Relaxed structures: I-42d AgAlS2(101) on P4mm BaTiO3(110)

2 cells of AgAlS2(101) on 3 of BaTiO3(110), with [010] along [1-10]; the film is strained by +3.0% and −1.5% in the plane and −0.5% along its normal. The learned potential PET-MAD placed the film on the substrate, for up to three pairs of terminations. DFT then relaxed up to 6 Å on each side of the interface, with the rest of the substrate held and the rest of the film rigid, and the same atoms of each slab alone.

The interface (16 Ag, 16 Al, 21 Ba, 63 O, 32 S and 21 Ti atoms), relaxed in r2SCAN+rVV10:
169
Lattice="0 5.6231 0 -12.1137 0 0 0 0 51.84" pbc="T T F"
O -10.14 1.396 6.622
O -6.103 1.396 6.622
O -2.065 1.396 6.622
Ba -8.078 5.618 7.643
Ba -4.04 5.618 7.643
Ba -0.002 5.618 7.643
O -8.149 2.929 7.805
O -4.111 2.929 7.805
O -0.073 2.929 7.805
Ti -10.055 2.592 7.886
Ti -6.017 2.592 7.886
Ti -1.979 2.592 7.886
O -10.158 4.353 9.129
O -6.12 4.353 9.129
O -2.082 4.353 9.129
O -10.129 1.456 9.293
O -6.091 1.456 9.293
O -2.053 1.456 9.293
Ba -12.098 2.79 10.642
Ba -8.06 2.79 10.642
Ba -4.022 2.79 10.642
Ti -10.01 5.542 10.599
Ti -5.972 5.542 10.599
Ti -1.934 5.542 10.599
O -8.167 5.612 10.597
O -4.129 5.612 10.597
O -0.091 5.612 10.597
O -10.139 1.406 12.024
O -6.101 1.406 12.024
O -2.063 1.406 12.024
O -10.139 4.217 12.024
O -6.101 4.217 12.024
O -2.063 4.217 12.024
Ba -12.101 0 13.43
Ba -8.063 0 13.43
Ba -4.025 0 13.43
Ti -10.026 2.812 13.43
O -8.161 2.812 13.43
Ti -5.989 2.812 13.43
O -4.123 2.812 13.43
Ti -1.951 2.812 13.43
O -0.085 2.812 13.43
O -10.139 1.406 14.836
O -6.101 1.406 14.836
O -2.063 1.406 14.836
O -10.139 4.217 14.836
O -6.101 4.217 14.836
O -2.063 4.217 14.836
Ti -10.026 0 16.242
O -8.161 0 16.242
Ti -5.989 0 16.242
O -4.123 0 16.242
Ti -1.951 0 16.242
O -0.085 0 16.242
Ba -12.101 2.812 16.242
Ba -8.063 2.812 16.242
Ba -4.025 2.812 16.242
O -10.139 1.406 17.648
O -6.101 1.406 17.648
O -2.063 1.406 17.648
O -10.139 4.217 17.648
O -6.101 4.217 17.648
O -2.063 4.217 17.648
Ba -12.101 0 19.053
Ba -8.063 0 19.053
Ba -4.025 0 19.053
Ti -10.026 2.812 19.053
O -8.161 2.812 19.053
Ti -5.989 2.812 19.053
O -4.123 2.812 19.053
Ti -1.951 2.812 19.053
O -0.085 2.812 19.053
O -10.146 1.43 20.443
O -6.101 1.433 20.427
O -2.076 1.44 20.484
O -10.143 4.238 20.47
O -6.088 4.243 20.506
O -2.068 4.246 20.482
Ba -8.065 2.826 21.83
O -8.16 0.029 21.873
O -4.118 0.038 21.893
O -0.119 0.027 21.866
Ba -4.027 2.822 21.854
Ba -0.004 2.824 21.88
Ti -10 5.602 21.852
Ti -5.967 5.602 21.895
Ti -1.964 5.591 21.851
O -6.076 1.559 23.148
O -10.144 1.463 23.204
O -10.137 4.301 23.282
O -2.097 4.283 23.306
O -2.06 1.46 23.355
O -6.083 4.375 23.385
Ba -0.02 0.009 24.643
Ti -10.009 2.734 24.579
Ti -6.05 2.703 24.596
O -8.127 2.803 24.61
Ti -2.11 2.781 24.661
O -4.05 2.859 24.679
O -0.086 3.067 24.701
Ba -8.181 5.62 24.812
Ba -3.969 5.614 24.868
O -6.06 1.28 25.718
O -10.595 1.622 25.875
O -1.582 1.654 26.152
Al -12.035 2.662 26.548
S -10.156 4.245 26.874
S -1.866 4.384 26.874
S -6.303 4.07 26.982
Al -6.085 0.716 27.398
S -8.202 1.069 27.799
Al -1.944 0.841 27.899
Al -8.319 3.309 27.89
S -4.148 1.514 28.049
S -0.133 2.024 28.683
Ag -10.473 0.275 29.013
Ag -3.591 3.677 29.243
S -8.441 3.009 30.093
S -2.22 5.546 30.142
Ag -0.307 3.913 30.499
Ag -6.684 1.527 31.02
S -4.48 2.663 31.503
S -10.535 5.451 31.52
Al -2.748 1.266 31.938
Al -8.805 4.078 31.938
S -0.886 2.404 32.549
S -6.943 5.216 32.549
Al -11.14 1.267 33.168
Al -5.084 4.078 33.168
S -9.403 2.657 33.58
S -3.346 5.468 33.58
Ag -7.414 1.286 34.406
Ag -1.357 4.098 34.406
S -11.586 0.08 35.033
S -5.529 2.891 35.033
Ag -3.637 1.298 35.663
Ag -9.693 4.11 35.663
S -1.635 2.651 36.495
S -7.692 5.463 36.495
Al -12.007 1.266 36.904
Al -5.95 4.078 36.904
S -10.145 2.404 37.515
S -4.088 5.216 37.515
Al -8.285 1.267 38.134
Al -2.228 4.078 38.134
S -6.547 2.657 38.546
S -0.491 5.468 38.546
Ag -4.559 1.286 39.371
Ag -10.616 4.098 39.371
S -8.731 0.08 39.999
S -2.674 2.891 39.999
Ag -0.81 1.271 40.642
Ag -6.867 4.082 40.642
S -10.953 2.66 41.459
S -4.896 5.471 41.459
Al -9.226 1.258 41.853
Al -3.169 4.07 41.853
S -7.357 2.383 42.482
S -1.3 5.195 42.482
Al -5.537 1.188 43.206
Al -11.594 3.999 43.206
S -3.675 2.527 43.447
S -9.732 5.338 43.447
Ag -1.345 1.574 43.961
Ag -7.402 4.385 43.961
Ag -10.689 1.437 44.744
Ag -4.632 4.248 44.744
S -6.056 0.426 45.219
S 0.001 3.237 45.219

The strained slab of I-42d AgAlS2(101) alone (16 Ag, 16 Al and 32 S atoms), relaxed in r2SCAN+rVV10:
64
Lattice="0 5.6231 0 -12.1137 0 0 0 0 32" pbc="T T F"
S -7.196 2.65 6.684
S -1.14 5.462 6.685
S -3.548 2.461 7.463
S -9.604 5.273 7.464
Al -5.579 1.636 7.69
Al -11.635 4.448 7.691
Al -1.8 1.264 8.242
Al -7.857 4.075 8.241
S -12.09 2.587 8.789
S -6.033 5.399 8.789
Ag -10.044 1.165 9.434
Ag -3.987 3.976 9.434
S -2.284 0.129 10.154
S -8.341 2.941 10.154
Ag -6.467 1.326 10.764
Ag -0.41 4.138 10.764
S -4.468 2.691 11.604
S -10.525 5.502 11.604
Al -2.745 1.294 12.025
Al -8.802 4.106 12.025
S -0.883 2.432 12.636
S -6.94 5.243 12.636
Al -11.138 1.294 13.255
Al -5.081 4.106 13.255
S -9.4 2.684 13.667
S -3.343 5.496 13.667
Ag -7.411 1.314 14.492
Ag -1.354 4.125 14.492
S -11.583 0.107 15.12
S -5.526 2.919 15.12
Ag -3.634 1.326 15.75
Ag -9.691 4.137 15.75
S -1.632 2.679 16.582
S -7.689 5.491 16.582
Al -12.004 1.294 16.991
Al -5.947 4.106 16.991
S -10.142 2.432 17.602
S -4.085 5.243 17.602
Al -8.282 1.294 18.221
Al -2.225 4.106 18.221
S -6.545 2.684 18.633
S -0.488 5.496 18.633
Ag -4.556 1.314 19.458
Ag -10.613 4.125 19.458
S -8.728 0.107 20.086
S -2.671 2.919 20.086
Ag -0.807 1.298 20.729
Ag -6.864 4.11 20.729
S -10.95 2.687 21.546
S -4.893 5.499 21.546
Al -9.223 1.286 21.94
Al -3.166 4.097 21.94
S -7.354 2.411 22.569
S -1.297 5.222 22.569
Al -5.534 1.215 23.293
Al -11.591 4.027 23.293
S -3.672 2.554 23.534
S -9.729 5.366 23.534
Ag -1.342 1.601 24.048
Ag -7.399 4.413 24.048
Ag -10.686 1.464 24.831
Ag -4.629 4.276 24.831
S -6.053 0.454 25.306
S -12.11 3.265 25.306

The interface (16 Ag, 16 Al, 21 Ba, 63 O, 32 S and 21 Ti atoms), relaxed in r2SCAN+rVV10:
169
Lattice="0 5.6231 0 -12.1137 0 0 0 0 53.76" pbc="T T F"
O -10.14 1.396 7.272
O -6.103 1.396 7.272
O -2.065 1.396 7.272
Ba -8.078 5.618 8.294
Ba -4.04 5.618 8.294
Ba -0.002 5.618 8.294
Ti -10.055 2.592 8.537
Ti -6.017 2.592 8.537
Ti -1.979 2.592 8.537
O -8.149 2.929 8.455
O -4.111 2.929 8.455
O -0.073 2.929 8.455
O -10.158 4.353 9.779
O -6.12 4.353 9.779
O -2.082 4.353 9.779
O -10.129 1.456 9.943
O -6.091 1.456 9.943
O -2.053 1.456 9.943
Ti -10.01 5.542 11.249
Ti -5.972 5.542 11.249
Ti -1.934 5.542 11.249
O -8.167 5.612 11.247
O -4.129 5.612 11.247
O -0.091 5.612 11.247
Ba -12.098 2.79 11.293
Ba -8.06 2.79 11.293
Ba -4.022 2.79 11.293
O -10.139 1.406 12.675
O -6.101 1.406 12.675
O -2.063 1.406 12.675
O -10.139 4.217 12.675
O -6.101 4.217 12.675
O -2.063 4.217 12.675
Ba -12.101 0 14.081
Ba -8.063 0 14.081
Ba -4.025 0 14.081
Ti -10.026 2.812 14.081
O -8.161 2.812 14.081
Ti -5.989 2.812 14.081
O -4.123 2.812 14.081
Ti -1.951 2.812 14.081
O -0.085 2.812 14.081
O -10.139 1.406 15.486
O -6.101 1.406 15.486
O -2.063 1.406 15.486
O -10.139 4.217 15.486
O -6.101 4.217 15.486
O -2.063 4.217 15.486
Ti -10.026 0 16.892
O -8.161 0 16.892
Ti -5.989 0 16.892
O -4.123 0 16.892
Ti -1.951 0 16.892
O -0.085 0 16.892
Ba -12.101 2.812 16.892
Ba -8.063 2.812 16.892
Ba -4.025 2.812 16.892
O -10.139 1.406 18.298
O -6.101 1.406 18.298
O -2.063 1.406 18.298
O -10.139 4.217 18.298
O -6.101 4.217 18.298
O -2.063 4.217 18.298
Ba -12.101 0 19.704
Ba -8.063 0 19.704
Ba -4.025 0 19.704
Ti -10.026 2.812 19.704
O -8.161 2.812 19.704
Ti -5.989 2.812 19.704
O -4.123 2.812 19.704
Ti -1.951 2.812 19.704
O -0.085 2.812 19.704
O -10.146 1.429 21.064
O -6.101 1.412 21.148
O -2.071 1.431 21.095
O -10.136 4.231 21.144
O -6.097 4.203 21.079
O -2.076 4.226 21.142
O -8.154 0.02 22.525
O -4.129 0.029 22.532
O -0.123 0.007 22.529
Ba -12.104 2.818 22.458
Ba -8.045 2.823 22.499
Ba -4.052 2.841 22.513
Ti -9.985 5.585 22.529
Ti -1.964 5.579 22.513
Ti -5.975 0.071 22.561
O -10.145 1.522 23.767
O -6.104 4.179 23.836
O -2.071 1.46 23.863
O -6.105 1.283 24.047
O -10.124 4.419 24.028
O -2.125 4.37 24.032
Ti -10.062 2.662 25.19
Ti -1.952 2.685 25.188
O -0.088 2.908 25.157
O -8.164 2.855 25.273
O -4.103 2.892 25.292
Ti -6.025 3.045 25.282
Ba -0.024 0.047 25.358
Ba -4.056 0.069 25.546
Ba -8.06 0.058 25.561
O -10.179 1.436 26.43
O -6.156 4.243 26.545
O -2.087 1.605 26.635
S -5.778 1.434 27.911
Ag -3.628 2.82 27.964
S -11.839 4.232 28.059
Ag -10.548 0.549 28.513
Ag -1.355 0.553 28.747
Ag -7.024 3.427 28.724
S -3.432 4.766 29.495
S -9.331 2.213 29.715
Al -5.235 0.543 29.868
Al -11.239 3.44 30.04
S -0.98 2.224 30.617
S -7.054 5.026 30.613
Al -8.899 0.59 31.227
Al -2.841 3.37 31.21
S -4.553 1.923 31.558
S -10.64 4.845 31.706
Ag -0.525 0.566 32.472
Ag -6.497 3.315 32.46
S -8.414 1.735 33.092
S -2.357 4.547 33.092
Ag -4.25 0.517 33.722
Ag -10.307 3.328 33.722
S -0.195 1.975 34.554
S -6.252 4.786 34.554
Al -7.994 0.548 34.963
Al -1.937 3.36 34.963
S -3.799 2.222 35.574
S -9.856 5.034 35.574
Al -11.715 0.548 36.193
Al -5.658 3.36 36.193
S -7.396 1.97 36.605
S -1.339 4.781 36.605
Ag -3.328 0.529 37.43
Ag -9.384 3.34 37.43
S -11.27 1.735 38.058
S -5.213 4.547 38.058
Ag -7.105 0.517 38.688
Ag -1.048 3.328 38.688
S -3.05 1.975 39.52
S -9.107 4.786 39.52
Al -10.849 0.548 39.928
Al -4.792 3.36 39.928
S -6.654 2.222 40.54
S -0.597 5.034 40.54
Al -2.456 0.548 41.159
Al -8.513 3.36 41.159
S -10.251 1.97 41.571
S -4.194 4.781 41.571
Ag -6.186 0.508 42.424
Ag -0.129 3.32 42.424
S -2.006 1.715 43.031
S -8.063 4.527 43.031
Ag -9.78 0.691 43.727
Ag -3.723 3.503 43.727
S -5.747 2.069 44.39
S -11.804 4.88 44.39
Al -1.517 0.573 44.946
Al -7.574 3.385 44.946
Al -5.293 0.188 45.46
Al -11.35 2.999 45.46
S -9.319 2.184 45.716
S -3.263 4.996 45.716
S -0.853 2.008 46.492
S -6.91 4.819 46.492

The strained slab of I-42d AgAlS2(101) alone (16 Ag, 16 Al and 32 S atoms), relaxed in r2SCAN+rVV10:
64
Lattice="0 5.6231 0 -12.1137 0 0 0 0 32" pbc="T T F"
S -5.779 1.405 6.701
S -11.835 4.217 6.702
Ag -10.424 0.422 7.12
Ag -4.367 3.233 7.12
Ag -1.063 0.292 7.934
Ag -7.12 3.104 7.934
S -9.439 2.108 8.447
S -3.382 4.92 8.447
Al -5.238 0.639 8.705
Al -11.294 3.451 8.705
S -1.003 2.267 9.432
S -7.06 5.079 9.432
Al -8.932 0.578 10.052
Al -2.875 3.39 10.052
S -4.594 1.98 10.445
S -10.651 4.792 10.445
Ag -0.503 0.56 11.267
Ag -6.56 3.371 11.267
S -8.437 1.756 11.908
S -2.38 4.567 11.908
Ag -4.273 0.537 12.538
Ag -10.33 3.349 12.538
S -0.217 1.995 13.37
S -6.274 4.807 13.37
Al -8.017 0.569 13.778
Al -1.96 3.381 13.778
S -3.822 2.243 14.39
S -9.879 5.054 14.39
Al -11.738 0.569 15.009
Al -5.681 3.38 15.009
S -7.419 1.99 15.421
S -1.362 4.802 15.421
Ag -3.35 0.549 16.246
Ag -9.407 3.361 16.246
S -11.292 1.756 16.874
S -5.235 4.567 16.874
Ag -7.128 0.537 17.503
Ag -1.071 3.349 17.503
S -3.073 1.995 18.335
S -9.13 4.807 18.335
Al -10.872 0.569 18.744
Al -4.815 3.381 18.744
S -6.677 2.243 19.356
S -0.62 5.054 19.356
Al -2.479 0.569 19.975
Al -8.536 3.38 19.975
S -10.274 1.99 20.387
S -4.217 4.802 20.387
Ag -6.209 0.529 21.24
Ag -0.152 3.341 21.24
S -2.029 1.735 21.847
S -8.085 4.547 21.847
Ag -9.803 0.712 22.543
Ag -3.746 3.523 22.543
S -5.769 2.089 23.206
S -11.826 4.901 23.206
Al -1.539 0.593 23.762
Al -7.596 3.405 23.762
Al -5.316 0.208 24.276
Al -11.372 3.02 24.276
S -9.342 2.205 24.532
S -3.285 5.016 24.532
S -0.876 2.028 25.308
S -6.933 4.84 25.308
